Relaxed surfaces of ZnBaO2 (P3121)

Miller indices refer to the conventional cell with roughly a = 5.9 Å, c = 6.7 Å. A slab's termination, or an adsorbate's site, needn't be the most stable one. Unless it was free, the lattice is the bulk crystal's, which may come from another functional.

A (01-12) slab (12 Ba, 24 O and 12 Zn atoms), relaxed in r2SCAN:
48
Lattice="5.8793 0 0 0 12.2065 0 0 0 26.7953" pbc="T T F"
O 3.299 2.557 8.254
O 0.732 10.772 8.481
Ba 1.97 4.531 8.973
Ba 1.924 0.707 9.091
O 4.498 5.148 9.313
Ba 2.038 8.864 9.298
Zn 5.019 10.544 9.271
Zn 4.625 3.084 9.415
Zn 5.178 6.818 9.533
O 4.677 8.583 9.557
O 0.446 2.727 10.192
O 3.65 11.224 10.317
O 1.009 6.571 10.539
O 3.434 3.062 11.292
Zn 1.691 2.494 11.763
O 1.663 9.246 11.846
Zn 2.399 11.016 11.917
O 1.536 0.503 12.034
Ba 4.788 0.939 12.049
Ba 5.054 4.862 12.021
Zn 1.788 7.264 12.166
Ba 4.929 8.973 12.189
O 3.471 6.867 13.03
O 0.75 3.105 13.347
O 3.69 10.875 13.448
O 0.532 7.113 13.765
Ba 1.99 5.008 14.607
Zn 4.727 6.716 14.629
Ba 1.848 0.834 14.746
O 4.475 1.271 14.762
Ba 2.114 9.118 14.774
Zn 5.338 2.964 14.878
O 4.603 4.734 14.949
Zn 4.631 11.486 15.033
O 0.494 10.918 15.503
O 3.949 7.409 16.256
O 0.711 2.757 16.478
O 3.386 11.253 16.603
O 1.737 5.397 17.238
Zn 2.238 7.162 17.263
Zn 1.685 10.896 17.381
Zn 2.079 3.436 17.525
Ba 4.978 5.116 17.497
O 1.558 8.832 17.482
Ba 4.864 1.067 17.704
Ba 4.91 9.449 17.822
O 3.672 3.208 18.314
O 0.359 11.423 18.541

A (02-21) slab (30 Ba, 60 O and 30 Zn atoms), relaxed in r2SCAN with the first 34 atoms held:
120
Lattice="11.7586 0 0 -2.9397 14.3917 0 0 0 27.7058" pbc="T T F"
O 3.438 1.831 11.933
O 9.318 1.831 11.933
Zn 1.717 1.052 12.268
Zn 7.596 1.052 12.268
Zn -0.494 5.998 12.662
Zn 5.386 5.998 12.662
Zn 1.717 10.944 13.056
Zn 7.596 10.944 13.056
O 3.438 10.165 13.392
O 9.318 10.165 13.392
O 0.823 4.921 13.761
O 6.702 4.921 13.761
O -1.321 7.325 13.775
O 4.558 7.325 13.775
Ba -1.017 12.423 13.793
Ba 4.863 12.423 13.793
O 0.823 0.78 13.945
O 6.702 0.78 13.945
Ba 4.973 2.851 13.853
Ba 10.852 2.851 13.853
Ba 1.923 7.67 13.912
Ba 7.802 7.67 13.912
O 1.618 12.768 13.931
O 7.498 12.768 13.931
O 0.499 9.928 14.314
O 6.378 9.928 14.314
Zn -1.223 9.148 14.65
Zn 4.656 9.148 14.65
Zn 2.446 14.095 15.043
Zn 8.325 14.095 15.043
Zn 1.717 4.649 15.437
Zn 7.596 4.649 15.437
O 3.438 3.87 15.773
O 9.318 3.87 15.773
Zn 2.485 4.265 8.548
O 0.669 8.748 8.696
Zn 4.676 9.18 8.703
Zn -1.097 9.267 8.685
O 6.432 8.564 8.772
O 3.685 3.016 8.889
O 1.307 5.506 8.857
Ba 10.276 5.541 8.915
Ba 1.839 10.984 8.92
Ba 7.684 10.884 8.971
Ba 8.2 1.119 9.084
O 9.705 3.01 9.051
Ba 2.114 0.841 9.154
O 7.687 5.615 9.238
Ba 5.253 5.953 9.151
O -1.543 11.039 9.205
O 6.671 13.363 9.239
O 4.355 10.958 9.267
O 0.756 13.378 9.269
O 3.532 7.903 9.533
O 9.491 8.106 9.623
Zn 1.646 7.382 9.675
Zn 7.709 7.473 9.856
Zn 5.322 12.342 10.224
Zn -0.545 12.276 10.292
Zn 10.639 2.814 10.663
Zn 4.656 2.852 10.672
O 6.377 2.033 10.918
O 0.619 2.095 10.986
Ba 7.854 4.297 11.409
O 0.821 11.202 11.37
O 6.697 11.212 11.374
O -1.37 13.633 11.397
O 4.543 13.611 11.445
Ba 1.888 4.422 11.536
O 4.579 4.687 11.452
O 10.505 4.655 11.534
O 0.934 7.029 11.535
Ba 7.759 13.929 11.526
Ba 1.95 13.957 11.517
O 6.665 7.115 11.555
Ba -0.804 9.08 11.593
Ba 5.011 9.144 11.593
Ba 2.049 10.987 16.113
Ba 8.028 10.976 16.115
O 3.731 12.982 16.145
O 10.508 1.048 16.169
Ba 1.887 1.278 16.168
Ba -1.06 6.148 16.166
Ba 4.893 6.154 16.205
O 7.476 6.478 16.245
O -2.011 13.061 16.173
O 4.579 1.014 16.254
Ba 7.86 1.404 16.293
O 1.579 6.467 16.321
O 3.75 8.922 16.33
O 9.647 8.856 16.338
O 0.621 3.613 16.726
O 6.377 3.666 16.789
Zn 4.656 2.849 17.03
Zn 10.644 2.886 17.047
Zn 2.4 7.847 17.415
Zn 8.252 7.717 17.489
Zn 4.763 12.621 17.848
Zn -1.293 12.719 18.03
O 6.529 11.941 18.084
O 0.599 12.229 18.172
O 1.391 9.159 18.424
O 7.694 0.083 18.464
Ba 2.14 4.879 18.542
O 9.612 6.664 18.451
O 3.691 6.781 18.456
O 7.299 9.043 18.508
Ba 8.193 4.55 18.634
Ba 2.319 14.161 18.57
O 9.706 2.667 18.653
Ba 4.77 9.253 18.735
Ba 10.283 0.144 18.778
O 1.304 0.209 18.844
O 3.693 2.69 18.818
Ba -1.125 9.083 18.776
O 3.481 11.54 18.941
Zn 7.734 10.82 19.024
Zn 1.72 10.93 19.001
O -2.265 11.351 19.008
Zn 2.483 1.449 19.155

A (10-10) slab (9 Ba, 18 O and 9 Zn atoms), relaxed in r2SCAN with the first 16 atoms held:
36
Lattice="5.8793 0 0 0 6.7305 0 0 0 30.7174" pbc="T T F"
O 4.558 5.335 12.383
Ba 1.923 5.609 12.634
O 3.438 1.396 13.03
Zn 1.717 2.243 12.992
Zn 4.656 0 13.846
O 0.499 0.848 13.808
Ba 4.863 3.365 14.204
O 1.618 3.639 14.455
O 3.762 5.883 15.318
Ba 2.033 1.122 15.965
Zn 2.446 4.487 15.965
O 3.762 3.091 16.611
O 1.618 5.335 17.475
Ba 4.863 5.609 17.726
O 0.499 1.396 18.121
Zn 4.656 2.243 18.083
O 0.608 1.688 7.975
Zn 4.713 2.026 8.217
Zn 1.564 0.351 8.885
O 3.317 0.994 8.92
Ba 1.947 3.585 9.09
O 4.468 3.54 9.454
O 0.891 5.876 10.17
Zn 5.36 4.514 10.808
Ba 4.952 1.105 10.977
O 0.862 3.129 11.504
Zn 1.749 0.001 18.937
O 3.468 0.851 18.92
Ba 1.896 3.361 19.277
O 4.548 3.655 19.507
O 0.899 5.936 20.464
Ba 5.069 1.103 21.039
Zn 5.29 4.474 21.09
O 0.812 3.181 21.688
O 4.306 5.62 22.244
Ba 1.953 5.176 22.646

A (11-22) slab (15 Ba, 30 O and 15 Zn atoms), relaxed in r2SCAN with the first 22 atoms held:
60
Lattice="8.9367 0 0 0 10.1833 0 0 0 26.7644" pbc="T T F"
O 5.166 5.738 11.368
Zn 3.94 7.21 11.484
Ba 8.272 1.761 11.639
O 1.756 2.935 11.862
O 2.169 7.248 12.223
Zn 0.316 8.065 12.222
O 5.056 8.673 12.328
Ba 4.649 3.331 12.377
O 7.268 4.445 13.205
Ba 0.952 5.092 13.198
O 6.332 1.51 13.443
Zn 5.149 0 13.509
O 3.232 0.646 13.582
Zn 2.006 2.118 13.697
Ba 6.338 6.853 13.853
O 8.758 8.027 14.076
O 0.235 2.156 14.437
Zn 7.319 2.973 14.435
O 3.122 3.582 14.542
Ba 2.715 8.422 14.591
Ba 7.955 0 15.412
O 5.335 9.537 15.419
Ba 8.779 3.209 8.052
O 8.527 8.467 8.37
O 1.876 4.495 8.825
Ba 4.417 5.209 8.983
Zn 0.013 10.125 9.07
O 1.115 1.507 9.167
O 7.093 0.822 9.353
Ba 1.2 6.981 9.427
Zn 5.86 2.142 9.493
O 3.828 7.672 9.555
O 6.955 3.814 9.773
O 4.127 2.51 9.955
Zn 2.206 2.973 9.97
Ba 6.514 8.449 9.992
Ba 2.887 10.156 10.899
O 0.383 9.628 11.112
O 8.226 6.647 11.225
Zn 7.069 5.127 11.255
O 4.365 6.572 15.524
Zn 3.184 5.12 15.73
O 1.29 5.809 15.827
Ba 4.453 1.737 15.911
Zn 0.023 7.25 15.946
O 6.805 3.043 16.291
O 7.162 7.161 16.476
Ba 0.779 3.356 16.736
Zn 5.397 8.097 16.691
O 1.201 8.788 16.816
Zn 1.257 0.234 17.731
O 3.209 4.524 17.716
Ba 5.869 5.303 17.73
O 8.503 1.146 17.786
O 2.549 1.588 17.772
Zn 6.936 2.024 18.086
Ba 2.439 6.967 18.29
O 4.669 7.517 18.32
Zn 3.684 2.878 18.579
O 5.505 2.772 18.916
